SnSeN2S (I-4m2)

This crystal was built from ZrSeN2S (I-4m2; itself a randomly generated crystal) by replacing Zr by Hf, then replacing Hf by Sn.

How was it computed?
We optimised the atoms and lattice with plane-wave PBEsol in Quantum ESPRESSO, keeping the symmetry. For comparison we relaxed it with the machine-learned potential PET-OMat-S.

Computing times, on virtual CPUs of a shared server
Method | k-points | One run
PBEsol (Quantum ESPRESSO) | 11×11×11 | 2.3 min on 4 CPUs
r2SCAN (VASP) | 11×11×11 | not given
PET-OMat-S | n/a | 2.6 s on 1 CPU
One run is the wall time to compute the 5-atom cell from scratch, at fixed geometry with those k-points, plus any analysis of its bands, orbitals and charges, which differs between methods.

A machine-learned potential finds that this structure, once disturbed, distorts and gains at least 11 meV per atom. The formation energy's elemental references include the S8 molecule.

Where are the atoms?
{"space_group": "I-4m2 (No. 119)", "abc_angstrom": [3.556, 3.556, 12.187], "angles": [90, 90, 90], "sites": [["N", "4e", 0, 0, 0.3376], ["S", "2a", 0, 0, 0], ["Se", "2b", 0, 0, 0.5], ["Sn", "2c", 0, 0.5, 0.25]]}

Sn has 4 N at 2.07 Å; Se has 2 N at 1.98 and 4 S at 2.51 Å.

What does the calculation predict?
Property | PBEsol | PET-OMat-S
Formation energy (eV/atom) | 0.605 | 0.714
Volume per atom (Å³) | 15.41 | 15.91
Highest TO phonon at Γ (cm⁻¹) | n/a | 602

It has no band gap in PBEsol.

What is known of its stability?
At 0 K, local-orbital PBE in the program CP2K finds it unstable, with imaginary vibration at the zone centre (down to 85i cm⁻¹). In PBEsol it is unstable against its elements.